Relaxed surfaces of Zn3SeS2 (Cc)

Miller indices refer to the conventional cell with roughly a = 6.8 Å, b = 11.8 Å, c = 6.8 Å, beta = 109.5°. A slab's termination, or an adsorbate's site, needn't be the most stable one. Unless it was free, the lattice is the bulk crystal's, which may come from another functional.

A (010) slab (8 S, 4 Se and 12 Zn atoms), relaxed in r2SCAN:
24
Lattice="6.71 0 0 -2.2356 6.3289 0 0 0 23.6436" pbc="T T F"
Se -0.014 2.467 6.791
S 2.253 5.598 6.876
Zn 6.456 0.203 7.452
Zn 2.04 3.436 7.486
Zn 3.384 0.057 8.744
Zn -1.059 3.203 8.864
S -1.042 5.562 8.92
S 3.431 2.396 8.965
Zn 0.113 0.071 10.831
S 0.064 2.41 10.812
Se 2.292 5.571 10.798
Zn 2.305 3.121 10.912
Zn -1.05 3.121 12.731
Zn 3.468 0.071 12.812
S 3.419 2.41 12.832
Se -1.063 5.571 12.845
S 0.076 2.396 14.678
S 2.313 5.562 14.724
Zn 2.296 3.203 14.78
Zn 0.029 0.057 14.899
Zn 3.101 0.203 16.192
Zn 5.395 3.436 16.158
S -1.102 5.598 16.767
Se 3.341 2.467 16.853

A (101) slab (24 S, 12 Se and 36 Zn atoms), relaxed in r2SCAN with the first 24 atoms held:
72
Lattice="10.9581 0 0 0 11.6299 0 0 0 23.7508" pbc="T T F"
Zn 8.216 0.963 10.845
Zn 2.737 4.852 10.845
S 4.076 2.936 10.906
S 9.555 2.879 10.906
S 4.069 6.78 10.908
Se 9.546 6.801 10.903
Zn 2.659 8.65 10.908
Zn 8.138 8.795 10.908
Se 4.067 10.644 10.903
S 9.549 10.665 10.908
Zn 2.709 1.044 10.968
Zn 8.188 4.771 10.968
S 1.329 0.965 12.846
Se 6.806 0.986 12.841
Zn 10.877 2.835 12.846
Zn 5.398 2.98 12.846
Se 1.327 4.829 12.841
S 6.808 4.85 12.846
Zn 5.476 6.778 12.783
S 6.815 8.694 12.844
S 1.336 8.751 12.844
Zn 10.955 10.667 12.783
Zn 10.927 6.859 12.905
Zn 5.448 10.586 12.905
Se 4.133 6.803 6.828
Se 9.612 10.642 6.828
S 9.631 6.788 6.929
S 4.152 10.657 6.929
S 4.145 2.887 6.959
S 9.625 2.928 6.959
Zn 3.113 0.952 7.45
Zn 8.593 4.863 7.45
Zn 8.529 1.024 7.481
Zn 3.05 4.791 7.481
Zn 8.5 8.655 7.501
Zn 3.021 8.79 7.501
Zn 10.941 6.778 8.839
Zn 5.462 10.667 8.839
Zn 5.378 2.837 8.918
Zn 10.857 2.978 8.918
Zn 5.368 6.856 8.929
Zn 10.847 10.589 8.929
Se 1.29 0.972 8.985
S 6.799 0.963 8.971
Se 6.769 4.843 8.985
S 1.32 4.852 8.971
S 1.301 8.707 8.997
S 6.78 8.738 8.997
Zn 2.681 0.968 14.809
S 4.037 2.895 14.753
S 9.517 2.92 14.753
Zn 8.16 4.847 14.809
Se 4.053 6.786 14.772
S 9.512 6.779 14.772
Zn 8.115 8.664 14.835
Zn 2.636 8.781 14.835
S 4.033 10.666 14.772
Se 9.532 10.659 14.772
Zn 8.141 1.033 14.925
Zn 2.662 4.782 14.925
Zn 0.31 6.781 16.237
Zn 5.789 10.664 16.237
Zn 5.754 2.865 16.252
Zn 0.275 2.95 16.252
Zn 5.849 6.826 16.335
Zn 0.37 10.619 16.335
S 6.818 0.958 16.816
S 1.339 4.857 16.816
S 1.404 8.677 16.792
S 6.883 8.768 16.792
Se 1.46 1.004 16.927
Se 6.939 4.811 16.927

A (13-3) slab (24 S, 12 Se and 36 Zn atoms), relaxed in r2SCAN with the first 24 atoms held:
72
Lattice="11.6269 0 0 -3.875 10.9631 0 0 0 23.766" pbc="T T F"
Zn 0.54 6.073 10.845
Zn 0.533 0.547 10.909
Zn 4.362 0.683 10.902
Zn 8.364 0.694 10.918
Se 6.351 4.745 10.898
S -1.392 4.751 10.908
S 2.494 4.775 10.928
Zn 4.369 6.173 10.908
S -1.388 10.238 10.912
S 6.342 10.216 10.9
Se 2.493 10.251 10.915
Zn 8.36 6.135 10.984
S 4.404 1.995 12.837
S 8.302 2.017 12.85
Zn 6.348 3.289 12.846
Zn 10.177 3.424 12.84
Se 0.539 7.487 12.835
S 4.422 7.492 12.846
Zn 6.354 8.814 12.782
Zn -1.444 8.914 12.846
Se 0.556 2.03 12.852
Zn 2.551 3.436 12.855
S 8.309 7.517 12.865
Zn 2.547 8.877 12.921
Se 2.497 4.691 6.835
Se 2.48 10.172 6.807
S 6.355 4.663 6.933
S -1.408 4.683 6.958
S -1.369 10.161 6.966
S 6.34 10.161 6.955
Zn 0.546 0.197 7.449
Zn 4.379 0.329 7.501
Zn 8.336 0.32 7.502
Zn 8.279 5.703 7.46
Zn 0.491 5.784 7.484
Zn 4.487 5.797 7.504
Zn 6.36 3.356 8.846
Zn 2.543 3.464 8.944
Zn 10.175 3.451 8.917
Zn 2.476 8.846 8.856
Zn -1.318 8.93 8.928
Zn 6.287 8.93 8.914
Se 0.545 2.038 8.97
S 4.417 2.047 8.999
S 8.303 2.044 8.996
S 0.55 7.503 8.982
S 4.41 7.523 8.993
Se 8.299 7.539 8.985
Zn 4.409 0.653 14.81
Zn 8.258 0.71 14.838
S -1.4 4.779 14.756
S 2.486 4.789 14.762
Se 6.363 4.78 14.79
Zn 4.365 6.193 14.84
Zn 8.361 6.199 14.847
Se 6.363 10.244 14.774
S -1.39 10.266 14.761
S 2.484 10.289 14.779
Zn 0.603 0.691 14.93
Zn 0.538 6.099 14.884
Zn 10.231 3.028 16.225
Zn 6.395 2.979 16.349
Zn 2.455 3.069 16.258
Zn 6.357 8.413 16.305
Zn -1.417 8.543 16.255
Zn 2.514 8.558 16.266
S 8.338 1.94 16.797
S 0.536 2.019 16.82
S 4.395 7.427 16.795
S 8.321 7.431 16.804
Se 4.389 1.869 16.933
Se 0.549 7.411 16.946

A (33-1) slab (24 S, 12 Se and 36 Zn atoms), relaxed in r2SCAN with the first 24 atoms held:
72
Lattice="6.714 0 0 -0.0037 18.9806 0 0 0 23.755" pbc="T T F"
Zn 6.423 3.158 10.846
S 4.228 2.343 10.909
S 6.441 5.505 10.902
Zn 1.941 6.244 10.85
Se 1.977 8.676 10.903
Zn 4.309 9.408 10.925
Se 4.244 11.839 10.921
Zn 6.548 12.649 10.919
S 6.489 14.995 10.931
S 1.994 18.161 10.913
Zn 4.194 0.001 10.966
Zn 1.963 15.818 10.972
Se 0.86 2.35 12.841
S 3.107 14.998 12.846
Zn 5.302 15.813 12.783
S 5.321 18.159 12.84
Zn 0.821 18.898 12.788
Zn 3.192 3.081 12.863
Se 3.127 5.513 12.858
Zn 5.43 6.322 12.856
S 5.372 8.669 12.868
Zn 0.846 9.492 12.909
S 0.877 11.834 12.851
Zn 3.073 12.655 12.903
Se 4.131 2.423 6.828
Se 6.424 5.589 6.85
S 4.208 11.823 6.94
S 6.398 14.993 6.942
S 1.873 18.219 6.938
S 1.983 8.727 6.964
Zn 3.875 0.149 7.427
Zn 1.622 16.036 7.437
Zn 6.231 3.311 7.481
Zn 1.771 6.549 7.515
Zn 3.953 9.661 7.535
Zn 6.157 12.819 7.505
Zn 0.859 9.475 8.845
Zn 3.095 12.541 8.833
Zn 3.128 3.137 8.94
Zn 5.365 6.291 8.937
Zn 5.444 15.702 8.925
Zn 0.958 18.976 8.93
S 0.911 2.347 9.004
S 3.147 5.491 8.995
S 5.384 8.643 8.992
S 0.874 11.817 8.977
Se 3.11 14.976 8.974
Se 5.374 18.146 8.995
S 4.241 11.796 14.749
S 4.276 2.335 14.793
S 6.486 5.508 14.782
S 2.002 8.652 14.771
Zn 4.225 9.437 14.817
Zn 6.472 12.537 14.825
Se 6.485 14.982 14.762
Se 2.025 18.156 14.787
Zn 4.329 18.97 14.845
Zn 6.467 3.165 14.906
Zn 1.977 6.304 14.912
Zn 2.099 15.719 14.866
Zn 2.795 3.326 16.228
Zn 5.011 6.443 16.249
Zn 0.541 0.243 16.321
Zn 0.618 9.624 16.292
Zn 2.901 12.84 16.271
Zn 5.039 16.068 16.321
S 0.816 2.422 16.824
S 3.042 5.498 16.801
S 3.108 15.02 16.823
S 5.284 18.25 16.828
Se 5.237 8.704 16.917
Se 0.826 11.893 16.928
